Relaxed surfaces of NiCo3Cu8 (P3m1)

Miller indices refer to the conventional cell with roughly a = 2.5 Å, c = 25.0 Å. A slab's termination, or an adsorbate's site, needn't be the most stable one. Unless it was free, the lattice is the bulk crystal's, which may come from another functional.

A (0001) slab (3 Co, 8 Cu and 1 Ni atoms, net moment 5.6 μB), relaxed in RPBE with the first 6 atoms held:
12
Lattice="2.5539 0 0 -1.277 2.2117 0 0 0 37.4573" pbc="T T F"
Cu 0 1.474 5.837
Co 1.277 0.737 7.943
Cu 0 0 10.063
Cu 0 1.474 12.212
Cu 1.277 0.737 14.361
Co 0 0 16.483
Cu 0 1.474 18.606
Cu 1.277 0.737 20.75
Ni 0 0 22.865
Co 0 1.474 24.861
Cu 1.277 0.737 26.987
Cu 0 0 29.113

A (0001) slab with H added as an adsorbate (21 Co, 56 Cu, 1 H and 7 Ni atoms, net moment 39.4 μB), relaxed in RPBE with the first 42 atoms held:
85
Lattice="-1.277 6.6352 0 -6.3848 2.2117 0 0 0 37.4573" pbc="T T F"
Cu 0 0 5.848
Cu -3.831 2.212 5.848
Cu -1.277 2.212 5.848
Cu -5.108 4.423 5.848
Cu -2.554 4.423 5.848
Cu -6.385 6.635 5.848
Cu -3.831 6.635 5.848
Cu -1.277 0.737 7.975
Cu -5.108 2.949 7.975
Cu -2.554 2.949 7.975
Cu -6.385 5.161 7.975
Cu -3.831 5.161 7.975
Cu -1.277 5.161 7.975
Cu -5.108 7.372 7.975
Co -2.554 1.474 10.101
Co -6.385 3.686 10.101
Co -3.831 3.686 10.101
Co -1.277 3.686 10.101
Co -5.108 5.898 10.101
Co -2.554 5.898 10.101
Co -6.385 8.11 10.101
Ni 0 0 12.096
Ni -3.831 2.212 12.096
Ni -1.277 2.212 12.096
Ni -5.108 4.423 12.096
Ni -2.554 4.423 12.096
Ni -6.385 6.635 12.096
Ni -3.831 6.635 12.096
Cu -1.277 0.737 14.209
Cu -5.108 2.949 14.209
Cu -2.554 2.949 14.209
Cu -6.385 5.161 14.209
Cu -3.831 5.161 14.209
Cu -1.277 5.161 14.209
Cu -5.108 7.372 14.209
Cu -2.554 1.474 16.353
Cu -6.385 3.686 16.353
Cu -3.831 3.686 16.353
Cu -1.277 3.686 16.353
Cu -5.108 5.898 16.353
Cu -2.554 5.898 16.353
Cu -6.385 8.11 16.353
Co 0 0 18.482
Co -3.831 2.213 18.481
Co -1.278 2.211 18.481
Co -5.108 4.423 18.481
Co -2.553 4.423 18.481
Co -6.385 6.636 18.481
Co -3.83 6.636 18.481
Cu -1.277 0.737 20.612
Cu -5.108 2.949 20.612
Cu -2.554 2.949 20.612
Cu -6.385 5.161 20.608
Cu -3.831 5.16 20.608
Cu -1.277 5.161 20.612
Cu -5.107 7.373 20.608
Cu -2.553 1.474 22.765
Cu -6.384 3.689 22.765
Cu -3.832 3.686 22.765
Cu -1.277 3.687 22.765
Cu -5.108 5.898 22.761
Cu -2.557 5.897 22.765
Cu -6.383 8.108 22.765
Cu 0 0 24.895
Cu -3.826 2.207 24.912
Cu -1.275 2.218 24.912
Cu -5.106 4.43 24.919
Cu -2.561 4.422 24.912
Cu -6.38 6.63 24.919
Cu -3.837 6.634 24.919
Co -1.276 0.736 27.001
Co -5.109 2.949 27.001
Co -2.554 2.949 27.032
Co -1.276 5.162 27.001
Co -6.382 5.135 27.061
Co -3.81 5.176 27.061
Co -5.131 7.383 27.061
Cu -2.571 1.479 29.112
Cu -3.819 3.699 29.112
Cu -1.272 3.669 29.112
Cu -5.108 5.898 29.125
Cu -6.383 3.67 29.166
Cu -2.541 5.907 29.166
Cu -6.399 8.116 29.166
H 0 0 30.153

A (0001) slab with H added as an adsorbate (21 Co, 56 Cu, 1 H and 7 Ni atoms, net moment 39.4 μB), relaxed in RPBE with the first 42 atoms held:
85
Lattice="-1.277 6.6352 0 -6.3848 2.2117 0 0 0 37.4573" pbc="T T F"
Cu 0 0 5.848
Cu -3.831 2.212 5.848
Cu -1.277 2.212 5.848
Cu -5.108 4.423 5.848
Cu -2.554 4.423 5.848
Cu -6.385 6.635 5.848
Cu -3.831 6.635 5.848
Cu -1.277 0.737 7.975
Cu -5.108 2.949 7.975
Cu -2.554 2.949 7.975
Cu -6.385 5.161 7.975
Cu -3.831 5.161 7.975
Cu -1.277 5.161 7.975
Cu -5.108 7.372 7.975
Co -2.554 1.474 10.101
Co -6.385 3.686 10.101
Co -3.831 3.686 10.101
Co -1.277 3.686 10.101
Co -5.108 5.898 10.101
Co -2.554 5.898 10.101
Co -6.385 8.11 10.101
Ni 0 0 12.096
Ni -3.831 2.212 12.096
Ni -1.277 2.212 12.096
Ni -5.108 4.423 12.096
Ni -2.554 4.423 12.096
Ni -6.385 6.635 12.096
Ni -3.831 6.635 12.096
Cu -1.277 0.737 14.209
Cu -5.108 2.949 14.209
Cu -2.554 2.949 14.209
Cu -6.385 5.161 14.209
Cu -3.831 5.161 14.209
Cu -1.277 5.161 14.209
Cu -5.108 7.372 14.209
Cu -2.554 1.474 16.353
Cu -6.385 3.686 16.353
Cu -3.831 3.686 16.353
Cu -1.277 3.686 16.353
Cu -5.108 5.898 16.353
Cu -2.554 5.898 16.353
Cu -6.385 8.11 16.353
Co 0 0 18.477
Co -3.831 2.212 18.476
Co -1.277 2.211 18.477
Co -5.108 4.423 18.476
Co -2.554 4.424 18.476
Co -6.385 6.635 18.477
Co -3.831 6.635 18.477
Cu -1.277 0.737 20.603
Cu -5.107 2.949 20.602
Cu -2.554 2.95 20.602
Cu -6.385 5.161 20.601
Cu -3.831 5.16 20.602
Cu -1.277 5.161 20.601
Cu -5.108 7.373 20.601
Cu -2.555 1.475 22.753
Cu -6.383 3.687 22.753
Cu -3.831 3.686 22.756
Cu -1.277 3.689 22.754
Cu -5.11 5.897 22.754
Cu -2.554 5.896 22.753
Cu -6.382 8.108 22.754
Cu -3.831 2.213 24.91
Cu -1.277 2.22 24.892
Cu -5.107 4.423 24.91
Cu -2.555 4.423 24.91
Cu -6.385 6.635 24.917
Cu -3.838 6.631 24.892
Cu -7.655 8.843 24.892
Co -1.277 0.737 26.957
Co -2.553 2.93 27.034
Co -5.124 2.958 27.034
Co -6.388 5.143 27.037
Co -3.815 5.171 27.034
Co -1.29 5.173 27.037
Co -5.091 7.378 27.037
Cu -3.831 3.686 29.111
Cu -1.286 3.713 29.112
Cu -5.126 5.877 29.112
Cu -6.357 8.104 29.112
Cu -2.533 1.463 29.171
Cu -6.405 3.674 29.171
Cu -2.555 5.922 29.171
H -1.277 0.737 30.175

A (0001) slab with H added as an adsorbate (21 Co, 56 Cu, 1 H and 7 Ni atoms, net moment 39.1 μB), relaxed in RPBE with the first 42 atoms held:
85
Lattice="-1.277 6.6352 0 -6.3848 2.2117 0 0 0 37.4573" pbc="T T F"
Cu -2.554 1.474 5.837
Cu -6.385 3.686 5.837
Cu -3.831 3.686 5.837
Cu -1.277 3.686 5.837
Cu -5.108 5.898 5.837
Cu -2.554 5.898 5.837
Cu -6.385 8.11 5.837
Co -1.277 0.737 7.943
Co -5.108 2.949 7.943
Co -2.554 2.949 7.943
Co -6.385 5.161 7.943
Co -3.831 5.161 7.943
Co -1.277 5.161 7.943
Co -5.108 7.372 7.943
Cu 0 0 10.063
Cu -3.831 2.212 10.063
Cu -1.277 2.212 10.063
Cu -5.108 4.423 10.063
Cu -2.554 4.423 10.063
Cu -6.385 6.635 10.063
Cu -3.831 6.635 10.063
Cu -2.554 1.474 12.212
Cu -6.385 3.686 12.212
Cu -3.831 3.686 12.212
Cu -1.277 3.686 12.212
Cu -5.108 5.898 12.212
Cu -2.554 5.898 12.212
Cu -6.385 8.11 12.212
Cu -1.277 0.737 14.361
Cu -5.108 2.949 14.361
Cu -2.554 2.949 14.361
Cu -6.385 5.161 14.361
Cu -3.831 5.161 14.361
Cu -1.277 5.161 14.361
Cu -5.108 7.372 14.361
Co 0 0 16.483
Co -3.831 2.212 16.483
Co -1.277 2.212 16.483
Co -5.108 4.423 16.483
Co -2.554 4.423 16.483
Co -6.385 6.635 16.483
Co -3.831 6.635 16.483
Cu -2.554 1.475 18.606
Cu -6.385 3.686 18.606
Cu -3.831 3.686 18.607
Cu -1.277 3.686 18.607
Cu -5.108 5.898 18.606
Cu -2.554 5.898 18.607
Cu -6.385 8.11 18.606
Cu -1.277 0.737 20.754
Cu -5.108 2.949 20.754
Cu -2.553 2.949 20.753
Cu -6.385 5.161 20.754
Cu -3.831 5.16 20.753
Cu -1.277 5.161 20.753
Cu -5.108 7.372 20.753
Ni -0.002 0.001 22.872
Ni -3.831 2.211 22.871
Ni -1.275 2.213 22.872
Ni -5.108 4.421 22.872
Ni -2.554 4.423 22.871
Ni -6.384 6.635 22.871
Ni -3.831 6.636 22.871
Co -2.547 1.477 24.86
Co -6.385 3.686 24.883
Co -3.827 3.692 24.872
Co -1.283 3.687 24.872
Co -5.11 5.891 24.86
Co -2.551 5.892 24.872
Co -6.39 8.115 24.86
Cu -1.289 0.734 27.003
Cu -5.099 2.941 27.003
Cu -2.563 2.94 27.002
Cu -6.382 5.172 27.003
Cu -3.834 5.173 27.002
Cu -1.264 5.157 27.002
Cu -5.108 7.372 26.959
Cu -1.259 2.232 29.106
Cu -5.099 4.397 29.106
Cu -2.554 4.423 29.103
Cu -1.304 6.641 29.106
Cu -3.83 2.198 29.18
Cu -6.374 6.643 29.18
Cu -3.843 6.641 29.18
H -5.108 7.372 30.147

A (0001) slab with S added as an adsorbate (21 Co, 56 Cu, 7 Ni and 1 S atoms, net moment 39.2 μB), relaxed in RPBE with the first 42 atoms held:
85
Lattice="-1.277 6.6352 0 -6.3848 2.2117 0 0 0 37.4573" pbc="T T F"
Cu 0 0 5.848
Cu -3.831 2.212 5.848
Cu -1.277 2.212 5.848
Cu -5.108 4.423 5.848
Cu -2.554 4.423 5.848
Cu -6.385 6.635 5.848
Cu -3.831 6.635 5.848
Cu -1.277 0.737 7.975
Cu -5.108 2.949 7.975
Cu -2.554 2.949 7.975
Cu -6.385 5.161 7.975
Cu -3.831 5.161 7.975
Cu -1.277 5.161 7.975
Cu -5.108 7.372 7.975
Co -2.554 1.474 10.101
Co -6.385 3.686 10.101
Co -3.831 3.686 10.101
Co -1.277 3.686 10.101
Co -5.108 5.898 10.101
Co -2.554 5.898 10.101
Co -6.385 8.11 10.101
Ni 0 0 12.096
Ni -3.831 2.212 12.096
Ni -1.277 2.212 12.096
Ni -5.108 4.423 12.096
Ni -2.554 4.423 12.096
Ni -6.385 6.635 12.096
Ni -3.831 6.635 12.096
Cu -1.277 0.737 14.209
Cu -5.108 2.949 14.209
Cu -2.554 2.949 14.209
Cu -6.385 5.161 14.209
Cu -3.831 5.161 14.209
Cu -1.277 5.161 14.209
Cu -5.108 7.372 14.209
Cu -2.554 1.474 16.353
Cu -6.385 3.686 16.353
Cu -3.831 3.686 16.353
Cu -1.277 3.686 16.353
Cu -5.108 5.898 16.353
Cu -2.554 5.898 16.353
Cu -6.385 8.11 16.353
Co 0 0 18.473
Co -3.83 2.211 18.474
Co -1.277 2.213 18.474
Co -5.107 4.423 18.474
Co -2.555 4.423 18.474
Co -6.385 6.635 18.474
Co -3.831 6.636 18.474
Cu -1.277 0.738 20.595
Cu -5.107 2.948 20.595
Cu -2.554 2.949 20.597
Cu -6.384 5.161 20.595
Cu -3.832 5.161 20.595
Cu -1.278 5.16 20.595
Cu -5.108 7.372 20.595
Cu -2.554 1.473 22.748
Cu -6.385 3.689 22.744
Cu -3.832 3.687 22.748
Cu -1.276 3.687 22.748
Cu -2.556 5.897 22.744
Cu -6.383 8.108 22.744
Cu -5.108 5.898 22.75
Cu 0 0 24.868
Cu -3.827 2.208 24.896
Cu -1.276 2.217 24.896
Cu -5.107 4.428 24.902
Cu -2.559 4.422 24.896
Cu -6.381 6.632 24.902
Cu -3.835 6.634 24.902
Co -1.264 0.725 26.982
Co -5.125 2.944 26.982
Co -2.554 2.949 27.02
Co -6.387 5.133 27.043
Co -3.806 5.173 27.043
Co -1.273 5.178 26.982
Co -5.131 7.388 27.043
Cu -2.541 1.476 29.082
Cu -3.837 3.674 29.082
Cu -1.284 3.697 29.082
Cu -5.108 5.898 29.086
Cu -6.386 3.727 29.165
Cu -2.589 5.876 29.165
Cu -6.349 8.091 29.165
S 0 0 30.828

A (0001) slab with S added as an adsorbate (21 Co, 56 Cu, 7 Ni and 1 S atoms, net moment 39.2 μB), relaxed in RPBE with the first 42 atoms held:
85
Lattice="-1.277 6.6352 0 -6.3848 2.2117 0 0 0 37.4573" pbc="T T F"
Cu 0 0 5.848
Cu -3.831 2.212 5.848
Cu -1.277 2.212 5.848
Cu -5.108 4.423 5.848
Cu -2.554 4.423 5.848
Cu -6.385 6.635 5.848
Cu -3.831 6.635 5.848
Cu -1.277 0.737 7.975
Cu -5.108 2.949 7.975
Cu -2.554 2.949 7.975
Cu -6.385 5.161 7.975
Cu -3.831 5.161 7.975
Cu -1.277 5.161 7.975
Cu -5.108 7.372 7.975
Co -2.554 1.474 10.101
Co -6.385 3.686 10.101
Co -3.831 3.686 10.101
Co -1.277 3.686 10.101
Co -5.108 5.898 10.101
Co -2.554 5.898 10.101
Co -6.385 8.11 10.101
Ni 0 0 12.096
Ni -3.831 2.212 12.096
Ni -1.277 2.212 12.096
Ni -5.108 4.423 12.096
Ni -2.554 4.423 12.096
Ni -6.385 6.635 12.096
Ni -3.831 6.635 12.096
Cu -1.277 0.737 14.209
Cu -5.108 2.949 14.209
Cu -2.554 2.949 14.209
Cu -6.385 5.161 14.209
Cu -3.831 5.161 14.209
Cu -1.277 5.161 14.209
Cu -5.108 7.372 14.209
Cu -2.554 1.474 16.353
Cu -6.385 3.686 16.353
Cu -3.831 3.686 16.353
Cu -1.277 3.686 16.353
Cu -5.108 5.898 16.353
Cu -2.554 5.898 16.353
Cu -6.385 8.11 16.353
Co -6.384 2.211 18.474
Co -3.832 2.211 18.474
Co -1.277 2.213 18.474
Co -5.108 4.424 18.474
Co -2.553 4.423 18.474
Co -6.385 6.635 18.475
Co -3.832 6.635 18.474
Cu -1.277 0.737 20.594
Cu -5.107 2.95 20.596
Cu -2.555 2.949 20.596
Cu -6.385 5.161 20.595
Cu -3.831 5.16 20.596
Cu -1.277 5.161 20.595
Cu -5.108 7.372 20.595
Cu -2.554 1.474 22.746
Cu -6.385 3.686 22.746
Cu -3.831 3.686 22.748
Cu -1.277 3.688 22.746
Cu -5.109 5.898 22.746
Cu -2.554 5.898 22.746
Cu -6.384 8.109 22.746
Cu -3.832 2.213 24.894
Cu -1.275 2.218 24.89
Cu -5.107 4.424 24.894
Cu -2.554 4.422 24.894
Cu -6.385 6.635 24.905
Cu -3.838 6.634 24.89
Cu -7.657 8.842 24.89
Co -1.277 0.737 26.97
Co -2.553 2.922 27.012
Co -5.131 2.962 27.012
Co -6.373 5.141 27.027
Co -3.808 5.175 27.012
Co -1.3 5.16 27.027
Co -5.097 7.392 27.027
Cu -3.831 3.686 29.057
Cu -1.273 3.687 29.085
Cu -5.11 5.901 29.085
Cu -6.386 8.106 29.085
Cu -2.58 1.489 29.171
Cu -6.359 3.702 29.171
Cu -2.553 5.868 29.171
S -1.277 0.737 30.845
